Relaxed point defects in Ru7B3 (P63mc)

Each is one defect in a periodic cell, named by the atoms that it adds and removes. Nearby atoms may have rearranged, and its site needn't be the most stable one. Unless it was free, the lattice is the bulk crystal's, which may come from another functional.

Al in place of one Ru atom (AlB18Ru41), relaxed in r2SCAN:
60
Lattice="7.4603 0 -4.7026 -3.7302 6.4608 -4.7026 3.7302 6.4608 4.7026" pbc="T T T"
Ru 3.737 4.844 -6.225
Ru 2.387 7.218 -6.206
Ru 5.111 7.226 -6.208
B 1.607 5.221 -5.808
B 5.842 5.237 -5.837
B 3.727 8.903 -5.748
Ru 5.953 9.487 -4.85
Ru 5.137 2.947 -4.681
Ru 2.34 2.958 -4.702
Ru -0.006 4.298 -4.684
Ru 7.436 4.34 -4.688
Ru 0.006 7.008 -4.682
Ru 7.447 7.033 -4.688
Ru 1.388 9.398 -4.675
Ru 7.457 1.555 -3.866
Ru 2.375 5.668 -3.872
Ru 3.733 8.017 -3.861
Ru 6.109 12.138 -3.859
Ru -2.364 5.656 -3.836
Ru 5.149 5.654 -3.835
B 3.73 4.015 -3.482
B -1.615 7.672 -3.477
B 5.847 7.755 -3.493
B 7.4 10.433 -3.48
B 5.336 1.232 -3.422
B 1.583 7.688 -3.396
Al 8.81 3.534 -2.522
Ru -0.054 8.647 -2.358
Ru 5.138 9.951 -2.365
Ru 3.744 2.166 -2.339
Ru -1.387 3.494 -2.345
Ru 1.385 3.509 -2.349
Ru 6.117 3.47 -2.332
Ru 0.015 5.921 -2.337
Ru 7.515 5.895 -2.342
Ru 7.478 8.588 -2.306
Ru 2.338 9.963 -2.339
Ru 3.724 12.369 -2.332
Ru 1.372 0.79 -1.534
Ru 3.749 4.874 -1.525
Ru 2.409 7.222 -1.523
Ru 5.125 7.248 -1.525
Ru 9.852 7.249 -1.499
Ru 0.023 11.358 -1.516
B 0.018 2.461 -1.077
B 1.613 5.225 -1.102
B 5.855 5.238 -1.133
B 3.734 8.91 -1.127
B 2.122 11.7 -1.093
B 9.07 5.24 -1.039
Ru 2.342 2.951 -0.002
Ru 7.473 7.005 0.022
Ru 1.36 9.43 0.009
Ru 7.389 4.339 0.055
Ru 2.369 5.695 0.814
Ru 5.083 5.684 0.845
Ru 3.723 8.045 0.816
B 3.724 4.023 1.228
B 5.854 7.7 1.243
B 1.605 7.696 1.266

Al in place of one B atom (AlB17Ru42), relaxed in r2SCAN:
60
Lattice="7.4603 0 -4.7026 -3.7302 6.4608 -4.7026 3.7302 6.4608 4.7026" pbc="T T T"
Ru 3.74 4.892 -6.211
Ru 2.389 7.224 -6.206
Ru 5.114 7.241 -6.222
B 1.611 5.225 -5.8
B 5.851 5.239 -5.806
B 3.745 8.896 -5.802
Ru 5.094 2.926 -4.737
Ru 2.331 2.973 -4.696
Ru -0.002 4.337 -4.678
Ru 7.425 4.306 -4.68
Ru 0.002 7.021 -4.7
Ru 6.127 9.373 -4.694
Ru 3.897 10.673 -4.592
Ru 7.477 1.557 -3.895
Ru -2.364 5.672 -3.878
Ru 2.369 5.67 -3.868
Ru 3.738 8.021 -3.857
Ru 6.115 12.131 -3.859
Ru 5.13 5.642 -3.823
B 3.747 4.007 -3.464
B -1.607 7.687 -3.46
B 1.614 7.692 -3.49
B 5.33 1.215 -3.424
B 5.875 7.647 -3.444
B 7.483 10.471 -3.442
Ru 6.117 3.334 -2.461
Ru 7.622 5.966 -2.463
Ru -1.4 3.511 -2.353
Ru -0.018 5.913 -2.367
Ru 0.011 8.622 -2.353
Ru 2.344 9.982 -2.354
Ru 5.133 9.985 -2.353
Ru 3.708 2.162 -2.327
Ru 1.357 3.513 -2.343
Ru 8.869 3.496 -2.321
Ru 7.455 8.626 -2.324
Ru 3.746 12.379 -2.341
Ru 2.35 7.268 -1.559
Ru 1.38 0.809 -1.486
Ru 3.566 4.86 -1.526
Ru 9.85 7.245 -1.516
Ru 5.033 7.406 -1.513
Ru 0.003 11.321 -1.49
B -0.005 2.459 -1.108
Al 5.866 5.227 -1.117
B 9.08 5.243 -1.1
B 1.544 5.289 -1.08
B 3.664 8.95 -1.072
B 2.126 11.713 -1.128
Ru 2.338 2.972 -0.001
Ru 5.147 2.968 -0.006
Ru 0.024 7.04 -0.047
Ru 7.468 6.995 -0.002
Ru 1.39 9.408 -0.005
Ru 2.373 5.688 0.834
Ru 3.725 8.075 0.867
Ru 5.027 5.739 1.004
B 3.734 4.019 1.219
B 5.86 7.705 1.227
B 1.612 7.704 1.263
